Relaxed structures from a DFT study of cyclo[C(CH3)(O)CHCHCHCHCH] adsorbed on Mo(110)

They can include metastable forms and reference structures, such as a clean host or a free molecule. Learned potentials proposed many of the starting structures, and made any amorphous part.

A slab (C7H8Mo64O), relaxed in rev-vdW-DF2 with the first 32 atoms held:
80
Lattice="10.9074 0 0 -3.6358 10.2836 0 0 0 25" pbc="T T F"
Mo 0 0 6
Mo 2.727 0 6
Mo 5.454 0 6
Mo 8.181 0 6
Mo -0.909 2.571 6
Mo 1.818 2.571 6
Mo 4.545 2.571 6
Mo 7.272 2.571 6
Mo -1.818 5.142 6
Mo 0.909 5.142 6
Mo 3.636 5.142 6
Mo 6.363 5.142 6
Mo -2.727 7.713 6
Mo 0 7.713 6
Mo 2.727 7.713 6
Mo 5.454 7.713 6
Mo 0.909 1.285 8.226
Mo 3.636 1.285 8.226
Mo 6.363 1.285 8.226
Mo 9.089 1.285 8.226
Mo 0 3.856 8.226
Mo 2.727 3.856 8.226
Mo 5.454 3.856 8.226
Mo 8.181 3.856 8.226
Mo -0.909 6.427 8.226
Mo 1.818 6.427 8.226
Mo 4.545 6.427 8.226
Mo 7.272 6.427 8.226
Mo -1.818 8.998 8.226
Mo 0.909 8.998 8.226
Mo 3.636 8.998 8.226
Mo 6.363 8.998 8.226
Mo -0.893 2.577 10.411
Mo 1.818 2.569 10.441
Mo 8.16 0.012 10.484
Mo 10.881 0.02 10.479
Mo 4.548 2.562 10.462
Mo 7.277 2.577 10.474
Mo 0.913 5.144 10.463
Mo 3.645 5.134 10.467
Mo 6.368 5.148 10.483
Mo -1.816 5.169 10.451
Mo 0.002 7.717 10.468
Mo 2.741 7.702 10.466
Mo 5.461 7.713 10.467
Mo 8.166 7.724 10.456
Mo -0.922 10.28 10.456
Mo 1.813 10.27 10.455
Mo 0.886 1.294 12.593
Mo 3.565 1.273 12.569
Mo 2.753 3.848 12.601
Mo 8.277 3.831 12.557
Mo 0.044 3.86 12.566
Mo 1.812 6.441 12.617
Mo -0.905 6.457 12.574
Mo 4.484 6.455 12.608
Mo 6.402 8.922 12.593
Mo -1.823 8.98 12.616
Mo 0.89 8.989 12.575
Mo 3.665 8.977 12.613
Mo 6.303 1.254 12.735
Mo 5.391 3.807 12.7
Mo 7.225 6.412 12.678
Mo 9.081 1.364 12.793
O 6.982 4.596 14.024
C 6.053 2.532 14.729
C 8.577 2.823 14.71
C 7.536 0.548 14.858
C 6.223 1.111 14.95
C 8.726 1.373 14.939
C 7.215 3.463 15.025
H 5.087 2.928 15.089
H 4.009 9.773 15.141
H 9.403 3.397 15.152
H 5.404 0.496 15.322
H 9.582 1.004 15.51
C 7.175 4.092 16.405
H 7.978 4.837 16.51
H 6.207 4.588 16.573
H 7.314 3.31 17.167

A slab (C7H8Mo64O), relaxed in rev-vdW-DF2 with the first 32 atoms held:
80
Lattice="10.9074 0 0 -3.6358 10.2836 0 0 0 25" pbc="T T F"
Mo 0 0 6
Mo 2.727 0 6
Mo 5.454 0 6
Mo 8.181 0 6
Mo -0.909 2.571 6
Mo 1.818 2.571 6
Mo 4.545 2.571 6
Mo 7.272 2.571 6
Mo -1.818 5.142 6
Mo 0.909 5.142 6
Mo 3.636 5.142 6
Mo 6.363 5.142 6
Mo -2.727 7.713 6
Mo 0 7.713 6
Mo 2.727 7.713 6
Mo 5.454 7.713 6
Mo 0.909 1.285 8.226
Mo 3.636 1.285 8.226
Mo 6.363 1.285 8.226
Mo 9.089 1.285 8.226
Mo 0 3.856 8.226
Mo 2.727 3.856 8.226
Mo 5.454 3.856 8.226
Mo 8.181 3.856 8.226
Mo -0.909 6.427 8.226
Mo 1.818 6.427 8.226
Mo 4.545 6.427 8.226
Mo 7.272 6.427 8.226
Mo -1.818 8.998 8.226
Mo 0.909 8.998 8.226
Mo 3.636 8.998 8.226
Mo 6.363 8.998 8.226
Mo -0.888 2.581 10.447
Mo 1.833 2.592 10.422
Mo 5.449 7.694 10.446
Mo 4.543 10.253 10.441
Mo 2.71 0.011 10.475
Mo 5.441 0.003 10.456
Mo 4.553 2.57 10.454
Mo 7.293 2.562 10.469
Mo -1.816 5.144 10.46
Mo 3.644 5.144 10.467
Mo 6.378 5.14 10.472
Mo 0.911 5.165 10.453
Mo -0.018 7.726 10.462
Mo 2.715 7.71 10.471
Mo 8.166 7.729 10.488
Mo 7.258 10.275 10.504
Mo 3.616 8.963 12.549
Mo 3.662 1.294 12.617
Mo 6.327 1.281 12.605
Mo 0.982 1.386 12.648
Mo 5.462 3.846 12.615
Mo 8.168 3.838 12.631
Mo 0.028 3.874 12.591
Mo 2.781 3.871 12.571
Mo -0.933 6.434 12.596
Mo 1.803 6.426 12.594
Mo 4.542 6.422 12.596
Mo 7.267 6.38 12.595
Mo 0.852 9.016 12.612
Mo 9.012 1.216 12.697
Mo -1.805 8.963 12.712
Mo 6.332 8.977 12.7
O -3.193 9.072 14.297
C -0.06 2.432 14.56
C 9.368 2.481 14.62
C 9.373 0.02 14.717
C 0.688 1.194 14.825
C 8.642 1.267 14.88
H 0.441 3.357 14.916
H 8.911 3.434 14.951
H 5.161 9.425 15.055
C 7.204 10.204 15.135
H 7.641 1.3 15.316
H 1.612 1.323 15.398
C 7.371 9.757 16.582
H 6.838 8.81 16.755
H -2.471 9.606 16.811
H 10.603 0.241 17.259

A slab (C7H8Mo64O), relaxed in rev-vdW-DF2 with the first 32 atoms held:
80
Lattice="10.9074 0 0 -3.6358 10.2836 0 0 0 25" pbc="T T F"
Mo 0 0 6
Mo 2.727 0 6
Mo 5.454 0 6
Mo 8.181 0 6
Mo -0.909 2.571 6
Mo 1.818 2.571 6
Mo 4.545 2.571 6
Mo 7.272 2.571 6
Mo -1.818 5.142 6
Mo 0.909 5.142 6
Mo 3.636 5.142 6
Mo 6.363 5.142 6
Mo -2.727 7.713 6
Mo 0 7.713 6
Mo 2.727 7.713 6
Mo 5.454 7.713 6
Mo 0.909 1.285 8.226
Mo 3.636 1.285 8.226
Mo 6.363 1.285 8.226
Mo 9.089 1.285 8.226
Mo 0 3.856 8.226
Mo 2.727 3.856 8.226
Mo 5.454 3.856 8.226
Mo 8.181 3.856 8.226
Mo -0.909 6.427 8.226
Mo 1.818 6.427 8.226
Mo 4.545 6.427 8.226
Mo 7.272 6.427 8.226
Mo -1.818 8.998 8.226
Mo 0.909 8.998 8.226
Mo 3.636 8.998 8.226
Mo 6.363 8.998 8.226
Mo 2.718 0.006 10.417
Mo 5.46 0.013 10.447
Mo 4.553 2.574 10.45
Mo -0.01 7.702 10.447
Mo 8.18 7.705 10.45
Mo -0.901 2.565 10.467
Mo 1.827 2.564 10.476
Mo 7.284 2.57 10.47
Mo -1.813 5.131 10.471
Mo 0.917 5.131 10.46
Mo 3.627 5.141 10.469
Mo 6.363 5.142 10.468
Mo 2.727 7.713 10.477
Mo 5.452 7.721 10.469
Mo -3.626 10.278 10.476
Mo 4.557 10.279 10.46
Mo 0.894 9.008 12.536
Mo 0.876 1.31 12.621
Mo 6.38 1.29 12.596
Mo 9.093 1.266 12.621
Mo 8.197 3.845 12.605
Mo 0.02 3.86 12.621
Mo 2.725 3.906 12.606
Mo 5.459 3.858 12.599
Mo -0.908 6.41 12.596
Mo 4.602 6.388 12.617
Mo 7.272 6.423 12.599
Mo 6.316 8.985 12.606
Mo 3.65 1.249 12.679
Mo 1.885 6.428 12.667
Mo 3.658 8.934 12.667
Mo -1.778 8.999 12.68
O 2.009 8.222 14.12
C 4.672 0.177 14.585
C -0.426 8.399 14.589
C 2.2 0.382 14.762
H 5.635 0.614 14.922
C 3.504 1 14.869
H -0.519 7.348 14.928
C -1.588 9.231 14.869
C 0.963 8.964 14.961
H 1.336 0.995 15.076
H 3.612 1.964 15.369
H -2.462 8.812 15.371
C 1.338 8.701 16.411
H 1.316 7.62 16.614
H 2.35 9.081 16.612
H 0.622 9.208 17.074

A slab (C7H8Mo64O), relaxed in rev-vdW-DF2 with the first 32 atoms held:
80
Lattice="10.9074 0 0 -3.6358 10.2836 0 0 0 25" pbc="T T F"
Mo 0 0 6
Mo 2.727 0 6
Mo 5.454 0 6
Mo 8.181 0 6
Mo -0.909 2.571 6
Mo 1.818 2.571 6
Mo 4.545 2.571 6
Mo 7.272 2.571 6
Mo -1.818 5.142 6
Mo 0.909 5.142 6
Mo 3.636 5.142 6
Mo 6.363 5.142 6
Mo -2.727 7.713 6
Mo 0 7.713 6
Mo 2.727 7.713 6
Mo 5.454 7.713 6
Mo 0.909 1.285 8.226
Mo 3.636 1.285 8.226
Mo 6.363 1.285 8.226
Mo 9.089 1.285 8.226
Mo 0 3.856 8.226
Mo 2.727 3.856 8.226
Mo 5.454 3.856 8.226
Mo 8.181 3.856 8.226
Mo -0.909 6.427 8.226
Mo 1.818 6.427 8.226
Mo 4.545 6.427 8.226
Mo 7.272 6.427 8.226
Mo -1.818 8.998 8.226
Mo 0.909 8.998 8.226
Mo 3.636 8.998 8.226
Mo 6.363 8.998 8.226
Mo 4.544 2.577 10.449
Mo 3.649 5.166 10.443
Mo 2.731 7.713 10.44
Mo 8.173 7.7 10.44
Mo 7.265 10.262 10.444
Mo 2.704 0.004 10.502
Mo 5.424 0.009 10.494
Mo 8.168 0.007 10.456
Mo -0.892 2.567 10.467
Mo 1.841 2.57 10.463
Mo 7.271 2.571 10.451
Mo -1.81 5.145 10.459
Mo 0.912 5.143 10.461
Mo 6.371 5.139 10.464
Mo -0.012 7.721 10.479
Mo 5.453 7.711 10.469
Mo 6.36 1.31 12.617
Mo 9.052 1.287 12.611
Mo -0.046 3.874 12.631
Mo 2.787 3.895 12.566
Mo 5.501 3.856 12.591
Mo 8.184 3.853 12.61
Mo -0.918 6.41 12.594
Mo 1.796 6.441 12.607
Mo 4.529 6.441 12.583
Mo 7.287 6.43 12.602
Mo 1.034 8.92 12.648
Mo 3.614 9.007 12.613
Mo 6.369 8.97 12.552
Mo 0.787 1.263 12.73
Mo -1.85 9.005 12.668
Mo 3.693 1.355 12.8
O -0.375 9.688 13.978
C 1.021 2.629 14.578
C 2.491 2.673 14.562
C 1.192 0.194 14.823
H 2.923 3.684 14.779
C 0.379 1.384 14.918
H 0.493 3.575 14.851
C 3.313 1.565 15.001
C 2.676 0.221 15.159
H -2.94 9.554 15.158
H 10.274 1.369 15.327
H 4.2 1.78 15.601
H -0.986 8.723 16.381
C -0.586 9.747 16.413
H 0.508 9.698 16.521
H -1.005 10.266 17.289

A slab (C7H8Mo64O), relaxed in rev-vdW-DF2 with the first 32 atoms held:
80
Lattice="10.9074 0 0 -3.6358 10.2836 0 0 0 25" pbc="T T F"
Mo 0 0 6
Mo 2.727 0 6
Mo 5.454 0 6
Mo 8.181 0 6
Mo -0.909 2.571 6
Mo 1.818 2.571 6
Mo 4.545 2.571 6
Mo 7.272 2.571 6
Mo -1.818 5.142 6
Mo 0.909 5.142 6
Mo 3.636 5.142 6
Mo 6.363 5.142 6
Mo -2.727 7.713 6
Mo 0 7.713 6
Mo 2.727 7.713 6
Mo 5.454 7.713 6
Mo 0.909 1.285 8.226
Mo 3.636 1.285 8.226
Mo 6.363 1.285 8.226
Mo 9.089 1.285 8.226
Mo 0 3.856 8.226
Mo 2.727 3.856 8.226
Mo 5.454 3.856 8.226
Mo 8.181 3.856 8.226
Mo -0.909 6.427 8.226
Mo 1.818 6.427 8.226
Mo 4.545 6.427 8.226
Mo 7.272 6.427 8.226
Mo -1.818 8.998 8.226
Mo 0.909 8.998 8.226
Mo 3.636 8.998 8.226
Mo 6.363 8.998 8.226
Mo 5.447 0.004 10.44
Mo 1.83 2.587 10.449
Mo 0.027 0.01 10.457
Mo 2.727 0.017 10.454
Mo -0.891 2.567 10.473
Mo 4.546 2.572 10.473
Mo 7.276 2.573 10.459
Mo 0.917 5.141 10.461
Mo 3.638 5.128 10.463
Mo 6.362 5.139 10.477
Mo 9.089 5.136 10.457
Mo -0.008 7.723 10.465
Mo 2.735 7.707 10.476
Mo 5.445 7.692 10.452
Mo 8.18 7.707 10.46
Mo 4.552 10.278 10.465
Mo 3.641 1.28 12.586
Mo 6.382 1.266 12.599
Mo 9.031 1.258 12.63
Mo -0.002 3.848 12.599
Mo 8.196 3.839 12.613
Mo 2.734 3.864 12.605
Mo 5.444 3.906 12.62
Mo -0.859 6.389 12.595
Mo 1.824 6.419 12.601
Mo 7.381 6.394 12.646
Mo 0.925 8.986 12.601
Mo 6.377 8.954 12.56
Mo 3.549 9.055 12.626
Mo 0.907 1.232 12.703
Mo 4.596 6.415 12.67
Mo -1.784 8.978 12.731
O 4.91 8.219 14.047
C 9.783 0.012 14.506
C 7.303 8.091 14.483
H 8.877 0.586 14.822
H 7.269 7.011 14.796
C 0.144 0.687 14.852
C -2.336 8.752 14.879
C 5.999 8.809 14.92
C -2.309 10.183 14.988
H 2.209 0.358 15.439
H 0.1 1.646 15.374
H -1.575 8.177 15.412
C 5.608 8.586 16.369
H 5.505 7.511 16.576
H 4.654 9.09 16.586
H 6.39 9.003 17.022
